Trigonal KLi4NBr2 from first principles

This crystal was derived from NaLi4NBr2 (R-3m; itself a constructed crystal) by replacing Na by K.

The geometry is from r2SCAN (our DFT code, 500 eV cutoff) under symmetry constraints. Values from the hybrid HSE06 (our DFT code) and PBEsol (our DFT code) follow a separate relaxation.

Computing times, on virtual CPUs of a shared Intel Xeon server
Method | k-points | One run
r2SCAN (our DFT code) | 8×8×8 | 3.9 min on 1 CPU
PBEsol (our DFT code) | 8×8×8 | 97 s on 1 CPU
r2SCAN+D4 (our DFT code) | 8×8×8 | 59 s on 1 CPU
PBE0-1/3 (our DFT code) | 4×4×4 | 81 s on 1 CPU
HSE06 (our DFT code) | 4×4×4 | 1.8 min on 1 CPU
One run is the wall time to compute the 8-atom cell from scratch, at fixed geometry with those k-points, plus any analysis of its bands, orbitals and charges, which differs between methods. Semilocal runs correct the energies, forces and stresses of PBE0-1/3 (our DFT code) and HSE06 (our DFT code) for a coarse k-mesh, and a single run's time leaves them out.

The formation energy's elemental references include the Br2 molecule. The HSE06 k-mesh is coarse, which can put its gap about 0.05 eV off.

The crystal is trigonal (R-3m). Its primitive cell in JSON:
{"lattice_angstrom": [[1.9465, 3.3714, 0.0], [-1.9465, 3.3714, 0.0], [0.0, -2.2476, 11.1206]], "species": ["Li", "Li", "Li", "Li", "N", "K", "Br", "Br"], "fractional": [[0.1716, 0.1716, 0.5149], [0.8284, 0.8284, 0.4851], [0.4434, 0.4434, 0.3301], [0.5566, 0.5566, 0.6699], [0.5, 0.5, 0.5], [0.0, 0.0, 0.0], [0.2662, 0.2662, 0.7987], [0.7338, 0.7338, 0.2013]]}

Property | r2SCAN | HSE06 | PBEsol
Band gap (eV) | 1.56 | 2.13 | 1.15
Formation energy (eV/atom) | −1.148 | −1.040 | −1.039
Volume per atom (Å³) | 18.24 | 18.23 | 17.84
Mean static permittivity | 9.8 | n/a | n/a
Bulk modulus (GPa) | n/a | 30 | 31
Harmonic-mean electron mass (m_e) | 0.401 | 0.390 | 0.351

In r2SCAN the gap is direct; the valence edge is mainly N p. PBE0-1/3 typically makes a semiconductor's gap 1.1 eV too wide. The hybrid PBE0-1/3 in our DFT code disagrees on the band gap, giving 3.41 eV. MS-B86bl in the program VASP has no result, as its relaxation didn't settle in 14 steps.

At 0 K, r2SCAN finds no imaginary vibration at the zone centre.